Relaxed structures from a DFT study of interstitial O next to interstitial O in Ge (Fd-3m)

They can include metastable forms and reference structures, such as a clean host or a free molecule. Learned potentials proposed many of the starting structures, and made any amorphous part.

A periodic cell (Ge256O2), relaxed in HSE06:
258
Lattice="-11.372 11.372 11.372 11.372 -11.372 11.372 11.372 11.372 -11.372" pbc="T T T"
Ge 12.776 9.957 -9.957
Ge 8.531 8.535 -8.531
Ge 7.109 7.111 -7.107
Ge 12.788 7.112 -7.11
Ge 9.952 9.958 -7.103
Ge 8.527 5.686 -5.687
Ge 14.209 5.689 -5.69
Ge 5.684 8.527 -5.685
Ge 11.368 8.53 -5.684
Ge 8.521 11.373 -5.678
Ge 12.792 4.265 -4.266
Ge 4.263 7.105 -4.261
Ge 9.949 7.107 -4.265
Ge 15.633 7.106 -4.27
Ge 7.103 9.948 -4.259
Ge 9.949 12.791 -4.26
Ge 7.11 15.628 -4.264
Ge 4.279 18.458 -4.27
Ge 4.238 12.791 -4.24
Ge 17.055 5.68 -2.853
Ge 2.859 19.875 -2.859
Ge 5.682 5.679 -2.842
Ge 11.37 5.684 -2.845
Ge 2.846 8.533 -2.841
Ge 8.53 8.528 -2.843
Ge 5.684 11.376 -2.84
Ge 2.827 14.216 -2.826
Ge 5.694 17.045 -2.843
Ge 7.103 1.421 -1.422
Ge 18.482 1.423 -1.419
Ge 4.262 4.269 -1.406
Ge 9.949 4.26 -1.426
Ge 15.634 4.264 -1.427
Ge 1.434 7.122 -1.401
Ge 7.11 7.105 -1.426
Ge 12.791 7.106 -1.425
Ge 4.268 9.955 -1.418
Ge 9.951 9.952 -1.423
Ge 1.411 12.792 -1.411
Ge 7.109 12.797 -1.419
Ge 4.264 15.635 -1.418
Ge 1.428 18.475 -1.425
Ge 2.844 -0.004 0.008
Ge 5.69 2.848 0.005
Ge 11.368 2.822 -0.021
Ge 17.05 2.841 -0.002
Ge 8.53 5.685 -0.005
Ge 14.212 5.682 -0.007
Ge 2.958 5.803 0.016
Ge -0.002 8.54 0.004
Ge 11.372 8.528 -0.004
Ge 5.737 8.575 -0.007
Ge 2.842 11.374 0.002
Ge 8.548 11.392 -0.002
Ge 0 14.215 0.013
Ge 5.686 14.216 0.003
Ge 2.845 17.058 0.003
O 1.156 3.233 0.391
Ge 12.792 -1.424 1.422
Ge 4.262 1.437 1.426
Ge 9.949 1.416 1.417
Ge 15.634 1.416 1.421
Ge 12.795 4.233 1.391
Ge 7.114 4.268 1.425
Ge 18.441 4.277 1.434
Ge 9.952 7.103 1.413
Ge 15.622 7.113 1.416
Ge 4.35 7.189 1.445
Ge 1.423 9.955 1.428
Ge 7.138 9.979 1.421
Ge 12.788 9.954 1.418
Ge -1.424 12.794 1.427
Ge 4.263 12.794 1.422
Ge 1.423 15.638 1.425
Ge -1.422 18.482 1.421
Ge 21.148 1.383 1.584
Ge 1.718 4.432 1.59
Ge 2.832 -2.832 2.842
Ge 8.527 -2.844 2.843
Ge 14.209 -2.847 2.846
Ge 5.682 0 2.836
Ge 11.37 -0.003 2.842
Ge 17.055 -0.011 2.838
Ge 8.53 2.837 2.842
Ge 14.212 2.835 2.839
Ge 11.367 5.64 2.798
Ge -0.016 5.676 2.833
Ge -2.846 8.533 2.848
Ge 8.537 8.533 2.836
Ge 14.206 8.527 2.835
Ge -0.001 11.374 2.848
Ge 5.686 11.372 2.839
Ge -2.844 14.216 2.844
Ge 2.841 14.215 2.843
Ge -0.002 17.06 2.842
Ge 0.005 0.019 2.858
Ge 19.79 2.862 2.937
Ge 5.715 5.7 2.858
Ge 17.032 5.696 2.853
Ge 2.849 8.539 2.851
Ge 2.958 2.859 2.961
Ge 12.795 7.041 4.199
Ge 7.109 -4.265 4.269
Ge 12.788 -4.267 4.269
Ge 4.263 -1.418 4.262
Ge 9.949 -1.422 4.264
Ge 15.633 -1.427 4.263
Ge 1.434 1.442 4.279
Ge 7.11 1.416 4.262
Ge 12.791 1.417 4.264
Ge 18.411 1.41 4.323
Ge -1.433 4.259 4.277
Ge 4.35 4.287 4.346
Ge 9.952 4.256 4.26
Ge 15.622 4.259 4.27
Ge 1.419 7.101 4.258
Ge 7.129 7.118 4.275
Ge 9.952 9.948 4.255
Ge -1.423 9.952 4.268
Ge 4.268 9.957 4.273
Ge 1.422 12.795 4.268
Ge 7.103 12.792 4.259
Ge -1.422 15.638 4.264
Ge 4.258 15.639 4.26
Ge 11.359 8.429 5.586
Ge 8.531 -5.688 5.692
Ge 14.204 -5.687 5.698
Ge 5.684 -2.842 5.685
Ge 11.368 -2.841 5.688
Ge 2.846 0.001 5.69
Ge 8.53 -0.001 5.685
Ge 14.213 -0.002 5.686
Ge -0.002 2.847 5.697
Ge 5.737 2.836 5.732
Ge 11.372 2.839 5.686
Ge 17.016 2.844 5.723
Ge -2.846 5.691 5.691
Ge 2.849 5.694 5.697
Ge 8.537 5.678 5.69
Ge 14.206 5.678 5.684
Ge -5.686 8.527 5.684
Ge 0.002 8.525 5.683
Ge 5.692 8.532 5.69
Ge -2.846 11.372 5.687
Ge 2.844 11.376 5.691
Ge 8.529 11.375 5.679
Ge -0.003 14.215 5.686
Ge 5.677 14.214 5.674
Ge 12.841 9.781 6.938
Ge 12.776 -7.114 7.114
Ge 9.952 -4.26 7.116
Ge 1.422 -1.422 7.107
Ge 7.103 -1.417 7.105
Ge 12.794 -1.422 7.107
Ge 4.268 1.425 7.113
Ge 9.951 1.42 7.109
Ge 1.423 4.271 7.112
Ge 7.138 4.263 7.137
Ge 12.788 4.26 7.111
Ge -1.423 7.111 7.109
Ge 4.268 7.116 7.114
Ge 9.952 7.098 7.105
Ge 1.423 9.945 7.103
Ge -4.269 9.95 7.108
Ge 7.115 9.951 7.108
Ge -1.424 12.793 7.107
Ge 4.267 12.795 7.109
Ge 9.979 12.759 7.103
Ge -4.268 15.634 7.104
Ge 7.103 15.621 7.093
Ge 11.413 11.144 8.301
Ge 14.216 -8.522 8.525
Ge 11.377 -5.671 8.548
Ge 2.841 -2.844 8.527
Ge 8.521 -2.836 8.53
Ge 0.001 -0.001 8.529
Ge 5.684 0.003 8.533
Ge 11.373 -0.001 8.528
Ge -2.841 2.843 8.531
Ge 2.842 2.845 8.531
Ge 8.548 2.841 8.55
Ge -0.001 5.691 8.531
Ge 5.686 5.682 8.53
Ge 11.372 5.683 8.533
Ge -2.846 8.53 8.529
Ge 2.844 8.533 8.533
Ge 8.529 8.522 8.532
Ge -5.691 11.371 8.528
Ge -0.003 11.363 8.52
Ge 5.691 11.372 8.529
Ge -2.847 14.213 8.527
Ge 2.841 14.213 8.526
Ge 8.528 14.202 8.511
Ge 9.776 -6.945 9.913
Ge 7.039 -4.206 9.94
Ge 4.238 -1.397 9.948
Ge 9.949 -1.417 9.949
Ge 1.411 1.432 9.949
Ge -4.264 7.103 9.949
Ge 7.103 7.102 9.949
Ge -1.424 9.949 9.95
Ge 9.979 9.946 9.916
Ge 1.422 12.78 9.937
Ge 7.109 1.423 9.954
Ge -1.424 4.27 9.951
Ge 4.263 4.265 9.952
Ge 9.958 4.267 9.966
Ge 1.422 7.11 9.952
Ge -7.108 9.943 9.952
Ge 4.267 9.951 9.952
O 11.23 -9.746 10.154
Ge 10.857 -8.53 11.371
Ge 8.418 -5.592 11.391
Ge 5.644 -2.807 11.373
Ge 2.827 0.017 11.373
Ge 8.531 0.002 11.372
Ge 5.686 2.845 11.373
Ge 0 2.856 11.372
Ge -2.844 5.687 11.373
Ge 2.841 5.686 11.373
Ge 8.525 5.687 11.376
Ge -5.685 8.522 11.366
Ge -0.003 8.529 11.373
Ge 5.677 8.517 11.372
Ge 11.369 8.524 11.361
Ge -2.847 11.369 11.37
Ge 2.841 11.368 11.371
Ge 8.528 11.354 11.359
Ge 9.939 -4.252 12.788
Ge 7.11 -1.421 12.786
Ge -1.414 1.437 12.796
Ge 4.264 1.425 12.792
Ge -4.268 4.269 12.795
Ge 1.423 4.268 12.795
Ge 7.104 4.266 12.798
Ge -7.113 7.115 12.796
Ge -1.422 7.107 12.795
Ge 4.258 7.103 12.797
Ge -4.268 9.947 12.791
Ge 7.103 9.936 12.778
Ge 0 0.004 14.212
Ge 5.694 0 14.203
Ge -2.847 2.847 14.216
Ge 2.845 2.845 14.216
Ge -5.689 5.691 14.217
Ge -0.002 5.685 14.217
Ge 5.683 5.688 14.221
Ge 7.104 -4.265 15.636
Ge 4.279 -1.427 15.616
Ge 1.428 1.418 15.633
Ge 7.109 1.419 15.632
Ge -1.422 4.263 15.639
Ge 4.259 4.266 15.644
Ge 2.859 -0.016 17.033
Ge -0.003 2.832 17.053
Ge 5.687 2.837 17.051
Ge 4.264 1.422 18.473
Ge 1.512 1.13 21.031

A periodic cell (Ge256O2), relaxed in r2SCAN:
258
Lattice="-11.3521 11.3521 11.3521 11.3521 -11.3521 11.3521 11.3521 11.3521 -11.3521" pbc="T T T"
Ge 12.754 9.941 -9.939
Ge 8.518 8.52 -8.515
Ge 7.098 7.099 -7.094
Ge 12.766 7.1 -7.097
Ge 9.935 9.941 -7.089
Ge 8.513 5.676 -5.676
Ge 14.185 5.679 -5.68
Ge 5.675 8.513 -5.674
Ge 11.35 8.516 -5.673
Ge 8.507 11.353 -5.668
Ge 12.77 4.257 -4.259
Ge 4.256 7.092 -4.253
Ge 9.933 7.095 -4.257
Ge 15.606 7.094 -4.262
Ge 7.092 9.931 -4.251
Ge 9.932 12.769 -4.252
Ge 7.098 15.601 -4.256
Ge 4.273 18.426 -4.262
Ge 4.231 12.769 -4.231
Ge 2.856 19.84 -2.853
Ge 5.673 5.669 -2.837
Ge 11.351 5.674 -2.84
Ge 17.026 5.671 -2.848
Ge 2.843 8.518 -2.836
Ge 8.516 8.513 -2.838
Ge 5.676 11.357 -2.834
Ge 2.823 14.191 -2.82
Ge 5.685 17.016 -2.837
Ge 7.091 1.419 -1.419
Ge 18.453 1.422 -1.416
Ge 4.254 4.261 -1.403
Ge 9.932 4.253 -1.423
Ge 15.608 4.257 -1.424
Ge 1.433 7.111 -1.398
Ge 7.098 7.093 -1.424
Ge 12.77 7.094 -1.423
Ge 4.262 9.939 -1.415
Ge 9.935 9.935 -1.42
Ge 1.409 12.77 -1.408
Ge 7.097 12.775 -1.416
Ge 4.258 15.608 -1.415
Ge 1.426 18.443 -1.422
Ge 2.835 -0.001 0.008
Ge 5.68 2.844 0.006
Ge 11.35 2.817 -0.021
Ge 17.022 2.836 -0.002
Ge 8.516 5.675 -0.005
Ge 14.188 5.672 -0.007
Ge 2.956 5.796 0.016
Ge -0.001 8.526 0.005
Ge 11.353 8.514 -0.003
Ge 5.729 8.561 -0.006
Ge 2.838 11.354 0.003
Ge 8.535 11.373 -0.001
Ge 0.001 14.191 0.015
Ge 5.677 14.191 0.003
Ge 2.842 17.029 0.004
O 1.177 3.215 0.377
Ge 12.77 -1.421 1.42
Ge 4.255 1.435 1.424
Ge 9.932 1.414 1.415
Ge 15.608 1.413 1.419
Ge 12.774 4.225 1.388
Ge 7.102 4.261 1.423
Ge 18.41 4.27 1.432
Ge 9.936 7.09 1.411
Ge 15.596 7.101 1.414
Ge 4.344 7.178 1.443
Ge 1.422 9.938 1.426
Ge 7.127 9.963 1.419
Ge -1.42 12.772 1.426
Ge 4.256 12.772 1.42
Ge 1.422 15.611 1.424
Ge -1.419 18.45 1.418
Ge 21.115 1.383 1.586
Ge 1.722 4.423 1.585
Ge 2.828 -2.826 2.837
Ge 8.513 -2.838 2.838
Ge 14.185 -2.842 2.841
Ge 5.673 0.001 2.831
Ge 11.351 -0.002 2.837
Ge 17.026 -0.011 2.833
Ge 8.516 2.833 2.837
Ge 14.188 2.831 2.835
Ge 11.349 5.63 2.792
Ge -0.017 5.66 2.822
Ge 17.003 5.687 2.849
Ge -2.84 8.519 2.844
Ge 2.845 8.524 2.846
Ge 8.524 8.518 2.831
Ge 14.182 8.512 2.83
Ge 0 11.354 2.844
Ge 5.676 11.353 2.834
Ge -2.839 14.192 2.84
Ge 2.838 14.191 2.839
Ge -0.001 17.03 2.837
Ge 0.008 0.019 2.855
Ge 19.755 2.856 2.935
Ge 5.706 5.691 2.854
Ge 2.956 2.854 2.958
Ge 12.773 7.029 4.191
Ge 1.416 7.085 4.247
Ge 9.936 9.931 4.247
Ge 7.098 -4.257 4.262
Ge 12.766 -4.259 4.262
Ge 4.256 -1.415 4.255
Ge 9.933 -1.419 4.257
Ge 15.606 -1.424 4.256
Ge 1.433 1.44 4.273
Ge 7.098 1.414 4.255
Ge 12.77 1.415 4.256
Ge 18.378 1.408 4.317
Ge 9.936 4.248 4.253
Ge -1.431 4.251 4.27
Ge 4.344 4.28 4.341
Ge 15.596 4.252 4.263
Ge 7.118 7.106 4.268
Ge -1.419 9.935 4.261
Ge 4.261 9.94 4.266
Ge -4.256 12.769 4.253
Ge 1.42 12.773 4.261
Ge 7.091 12.77 4.251
Ge -1.419 15.611 4.257
Ge 4.252 15.613 4.254
Ge 11.34 8.414 5.576
Ge 8.518 -5.678 5.683
Ge 14.18 -5.677 5.688
Ge 5.675 -2.836 5.675
Ge 11.35 -2.836 5.678
Ge 2.843 0.002 5.681
Ge 8.516 0 5.676
Ge 14.19 -0.001 5.676
Ge -0.001 2.843 5.688
Ge 5.729 2.832 5.723
Ge 11.353 2.834 5.676
Ge 16.987 2.84 5.714
Ge -2.84 5.681 5.681
Ge 2.845 5.684 5.687
Ge 8.524 5.668 5.681
Ge 14.182 5.668 5.675
Ge -5.675 8.512 5.674
Ge 0.003 8.509 5.671
Ge 5.683 8.518 5.68
Ge -2.84 11.352 5.678
Ge 2.841 11.357 5.681
Ge 8.514 11.355 5.668
Ge -0.002 14.191 5.677
Ge 5.669 14.19 5.666
Ge 12.821 9.763 6.925
Ge 12.754 -7.102 7.103
Ge 9.935 -4.251 7.104
Ge 1.421 -1.419 7.095
Ge 7.092 -1.413 7.093
Ge 12.773 -1.419 7.095
Ge 4.262 1.423 7.101
Ge 9.935 1.418 7.097
Ge 1.422 4.264 7.1
Ge 7.127 4.256 7.125
Ge 12.766 4.253 7.099
Ge -1.419 7.099 7.097
Ge 4.261 7.104 7.102
Ge 9.936 7.085 7.093
Ge -4.261 9.934 7.096
Ge 1.422 9.927 7.089
Ge 7.103 9.934 7.096
Ge 9.962 12.736 7.09
Ge -1.421 12.77 7.095
Ge 4.261 12.773 7.097
Ge -4.259 15.607 7.092
Ge 7.094 15.594 7.083
Ge 11.391 11.12 8.282
Ge 14.187 -8.507 8.513
Ge 11.36 -5.66 8.533
Ge 2.837 -2.838 8.513
Ge 8.507 -2.83 8.516
Ge 0.002 -0.001 8.514
Ge 5.676 0.004 8.519
Ge 11.354 0 8.513
Ge -2.834 2.838 8.517
Ge 2.838 2.84 8.516
Ge 8.535 2.836 8.536
Ge 0 5.682 8.517
Ge 5.676 5.672 8.515
Ge 11.354 5.674 8.519
Ge -2.84 8.516 8.515
Ge 2.841 8.519 8.519
Ge 8.514 8.506 8.517
Ge -0.002 11.342 8.504
Ge -5.682 11.352 8.514
Ge 5.683 11.353 8.515
Ge -2.841 14.188 8.512
Ge 2.838 14.189 8.511
Ge 8.517 14.178 8.498
Ge 9.763 -6.928 9.897
Ge 7.026 -4.197 9.922
Ge 4.231 -1.393 9.932
Ge 9.932 -1.414 9.931
Ge 1.409 1.43 9.932
Ge 7.097 1.421 9.938
Ge -1.42 4.263 9.934
Ge 4.256 4.258 9.935
Ge -4.256 7.091 9.932
Ge 1.42 7.099 9.935
Ge 7.091 7.089 9.932
Ge -7.096 9.928 9.936
Ge -1.421 9.932 9.933
Ge 4.261 9.935 9.935
Ge 9.962 9.927 9.898
Ge 1.42 12.757 9.919
Ge 9.942 4.259 9.95
O 11.196 -9.73 10.136
Ge -5.675 8.508 11.347
Ge 11.351 8.509 11.342
Ge 8.517 11.336 11.341
Ge 10.841 -8.507 11.36
Ge 8.403 -5.58 11.371
Ge 5.635 -2.8 11.354
Ge 2.823 0.018 11.354
Ge 8.518 0.003 11.353
Ge 5.677 2.841 11.354
Ge 0.001 2.852 11.353
Ge -2.838 5.678 11.354
Ge 2.838 5.677 11.353
Ge 8.511 5.677 11.357
Ge -0.002 8.515 11.353
Ge 5.669 8.503 11.352
Ge 2.838 11.349 11.351
Ge -2.841 11.35 11.351
Ge 9.921 -4.244 12.765
Ge 1.414 -1.415 12.768
Ge 7.098 -1.418 12.764
Ge -1.41 1.436 12.774
Ge 4.258 1.423 12.77
Ge -4.26 4.262 12.773
Ge 1.422 4.261 12.773
Ge 7.093 4.259 12.776
Ge -7.099 7.103 12.774
Ge -1.419 7.095 12.773
Ge 4.252 7.091 12.775
Ge -4.259 9.93 12.769
Ge 7.094 9.92 12.756
Ge 0.001 0.004 14.188
Ge 5.685 0 14.178
Ge -2.841 2.842 14.192
Ge 2.842 2.841 14.191
Ge -5.678 5.682 14.193
Ge -0.001 5.675 14.193
Ge 5.674 5.679 14.196
Ge 7.093 -4.257 15.609
Ge 4.273 -1.424 15.588
Ge 1.426 1.416 15.606
Ge -1.419 4.256 15.612
Ge 4.253 4.26 15.617
Ge 2.856 -0.015 17.003
Ge -0.002 2.827 17.024
Ge 5.677 2.832 17.022
Ge 4.256 1.421 18.443
Ge 1.503 1.127 20.994
